Relaxed structures from a DFT study of the 180° domain wall on (11-20) in wurtzite Zn0.500Mg0.500O

They can include metastable forms and reference structures, such as a clean host or a free molecule. Learned potentials proposed many of the starting structures, and made any amorphous part.

The alloy with the wall at one place (60 Mg, 120 O and 60 Zn atoms), relaxed in r2SCAN+rVV10:
240
Lattice="10.2652 0 0 0 11.2477 0 0.0182 2.8113 24.4889" pbc="T T T"
Mg 2.185 4.946 0.848
O 5.258 4.975 0.85
O 2.787 3.104 0.854
Mg 4.785 3.092 0.854
O 7.808 3.084 0.86
Zn 9.861 3.107 0.871
O 0.189 4.95 0.864
Zn 7.299 4.955 0.866
O 2.759 8.716 0.856
Mg 4.765 8.735 0.881
O 7.814 8.715 0.858
Zn 9.862 8.733 0.872
O 0.137 10.592 0.855
Zn 2.18 10.56 0.873
O 5.323 10.588 0.868
Mg 7.329 10.594 0.864
Zn 2.16 2.175 2.442
O 2.726 0.284 2.478
Mg 9.879 0.303 2.469
O 5.316 2.149 2.48
Zn 7.295 2.137 2.502
O 0.178 2.172 2.48
O 2.745 5.915 2.456
Mg 4.718 5.921 2.462
O 7.892 5.91 2.465
Mg 9.859 5.9 2.454
O 0.149 7.779 2.48
Zn 2.135 7.792 2.465
O 5.323 7.778 2.485
Mg 7.287 7.772 2.479
Zn 4.716 11.526 2.473
O 7.914 11.522 2.48
O 2.728 3.103 4.093
Zn 4.713 3.101 4.083
O 7.913 3.09 4.111
Mg 9.884 3.113 4.114
O 0.175 4.987 4.086
Zn 2.159 4.998 4.102
O 5.307 4.973 4.077
Zn 7.284 4.95 4.078
O 2.74 8.71 4.106
Mg 4.716 8.725 4.088
O 7.88 8.735 4.086
Mg 9.853 8.723 4.11
O 0.145 10.6 4.1
Zn 2.13 10.582 4.102
O 5.33 10.586 4.096
Mg 7.296 10.614 4.107
O 0.22 2.151 5.709
Mg 2.188 2.154 5.718
O 5.294 2.162 5.72
Zn 7.277 2.151 5.725
O 2.775 5.903 5.734
Mg 4.745 5.884 5.714
O 7.853 5.906 5.715
Zn 9.841 5.919 5.712
O 0.197 7.788 5.719
Mg 2.166 7.764 5.732
O 5.279 7.775 5.711
Zn 7.267 7.791 5.697
O 2.725 11.522 5.726
Zn 4.709 11.523 5.701
O 7.906 11.537 5.721
Mg 9.875 11.537 5.74
O 2.749 3.097 7.338
O 7.889 3.103 7.334
Zn 9.873 3.092 7.321
O 0.187 4.977 7.336
Mg 2.159 4.96 7.337
Mg 7.291 4.965 7.342
O 2.783 8.713 7.335
Mg 4.757 8.715 7.347
O 7.858 8.724 7.339
Zn 9.851 8.724 7.345
O 5.294 10.598 7.343
Zn 7.277 10.62 7.338
Zn 4.731 3.111 7.361
O 5.324 4.988 7.357
O 0.202 10.598 7.351
Mg 2.172 10.571 7.35
O 0.181 2.155 8.961
Zn 2.166 2.159 8.967
O 5.321 2.165 8.976
Zn 7.303 2.159 8.95
O 2.76 5.897 8.955
Mg 4.734 5.908 8.991
O 7.892 5.902 8.952
Mg 9.861 5.908 8.951
O 0.18 7.776 8.966
Zn 2.166 7.778 8.955
O 5.314 7.78 8.973
Zn 7.294 7.78 8.99
O 2.76 11.524 8.96
O 7.886 11.524 8.979
Mg 9.86 11.529 8.965
Mg 4.729 11.554 8.954
O 2.777 3.096 10.59
Mg 4.751 3.099 10.598
O 7.869 3.097 10.594
Zn 9.856 3.121 10.57
O 0.184 4.989 10.578
Zn 2.158 4.968 10.586
O 5.301 4.977 10.61
Zn 7.281 4.986 10.586
O 2.73 8.73 10.591
Zn 4.717 8.73 10.592
O 7.918 8.733 10.587
Mg 9.891 8.731 10.585
O 0.196 10.604 10.584
Mg 2.168 10.614 10.586
O 5.308 10.611 10.58
Mg 7.28 10.585 10.595
Mg 7.311 2.131 12.214
O 0.164 2.157 12.204
Zn 2.148 2.173 12.212
O 5.344 2.166 12.215
O 2.761 5.9 12.226
Mg 4.734 5.915 12.237
O 7.907 5.904 12.212
Mg 9.874 5.905 12.208
O 0.186 7.773 12.203
Zn 2.165 7.779 12.23
O 5.326 7.779 12.205
Zn 7.314 7.78 12.203
O 2.729 11.536 12.219
O 7.902 11.519 12.202
Mg 9.867 11.523 12.208
Zn 4.712 11.557 12.217
O 2.778 3.096 13.82
Mg 4.78 3.098 13.841
O 7.826 3.08 13.833
Zn 9.873 3.106 13.82
Zn 2.171 4.932 13.826
O 0.126 4.968 13.828
O 5.348 4.956 13.814
Mg 7.343 4.958 13.828
O 2.74 8.727 13.838
Zn 4.77 8.738 13.804
O 7.862 8.722 13.826
Zn 9.908 8.732 13.819
O 0.18 10.601 13.826
Mg 2.192 10.585 13.833
O 5.316 10.603 13.831
Mg 7.322 10.577 13.807
Zn 2.782 2.127 15.541
O 4.83 2.141 15.546
O 9.949 2.163 15.539
Mg 0.219 5.902 15.543
O 2.215 5.908 15.536
Zn 5.402 5.918 15.523
O 7.448 5.908 15.529
Mg 2.826 7.743 15.529
O 4.831 7.774 15.536
Mg 7.956 7.774 15.53
O 9.957 7.775 15.546
O 7.436 11.509 15.531
Mg 0.211 11.551 15.545
Zn 7.912 2.145 15.562
O 2.217 11.527 15.551
Zn 5.386 11.537 15.576
Zn 0.253 3.132 17.136
O 2.239 3.106 17.141
Zn 2.846 4.973 17.129
O 4.83 4.974 17.143
Mg 7.946 4.963 17.149
O 2.244 8.721 17.123
Mg 5.416 8.718 17.142
O 7.383 8.716 17.147
Mg 2.829 10.593 17.15
Zn 5.387 3.078 17.167
O 7.367 3.094 17.173
O 9.912 4.989 17.168
Mg 0.269 8.72 17.152
O 4.797 10.576 17.162
Zn 7.998 10.589 17.171
O 9.981 10.595 17.171
Mg 2.813 2.176 18.763
O 9.971 2.16 18.777
Mg 0.266 5.894 18.79
O 2.237 5.903 18.77
Zn 5.409 5.925 18.78
O 7.396 5.9 18.778
Zn 2.84 7.782 18.751
O 4.822 7.797 18.767
Zn 7.977 7.785 18.793
O 9.961 7.774 18.772
Mg 0.276 11.532 18.796
O 2.245 11.546 18.766
O 7.375 11.527 18.786
Mg 5.403 11.551 18.753
O 4.777 13.401 18.784
Zn 7.987 13.399 18.79
Zn 0.277 3.129 20.394
O 2.263 3.102 20.396
Mg 5.393 3.083 20.388
O 7.363 3.097 20.4
Zn 2.865 4.979 20.392
O 4.847 4.97 20.408
Mg 7.96 4.966 20.404
O 9.927 4.986 20.415
Zn 0.279 8.729 20.391
O 2.268 8.719 20.395
Mg 5.386 8.713 20.409
O 7.357 8.723 20.407
Zn 2.851 10.607 20.386
O 4.841 10.596 20.376
Mg 7.959 10.588 20.406
O 9.923 10.593 20.396
Mg 0.279 5.882 22.042
O 2.246 5.904 22.031
Mg 5.404 5.928 22.032
O 7.373 5.899 22.021
Mg 2.818 7.78 22.032
O 4.779 7.775 22.009
Zn 7.979 7.766 22.02
O 9.971 7.76 22.017
Zn 0.276 11.513 22.019
O 2.25 11.53 22.024
Zn 5.397 11.547 22.017
O 7.382 11.523 22.024
Mg 2.812 13.4 22.017
O 4.777 13.413 22.012
Zn 7.969 13.4 22.028
O 9.964 13.403 22.018
Zn 0.242 3.119 23.633
O 2.287 3.089 23.645
Mg 5.365 3.082 23.632
O 7.369 3.091 23.632
Zn 2.843 4.946 23.632
Mg 7.919 4.947 23.635
O 4.89 4.959 23.635
O 9.916 4.962 23.637
Zn 0.238 8.725 23.628
O 2.27 8.719 23.638
Zn 5.361 8.729 23.608
O 7.399 8.717 23.631
Mg 2.81 10.57 23.627
O 4.822 10.602 23.641
Mg 7.934 10.581 23.64
O 9.942 10.584 23.64
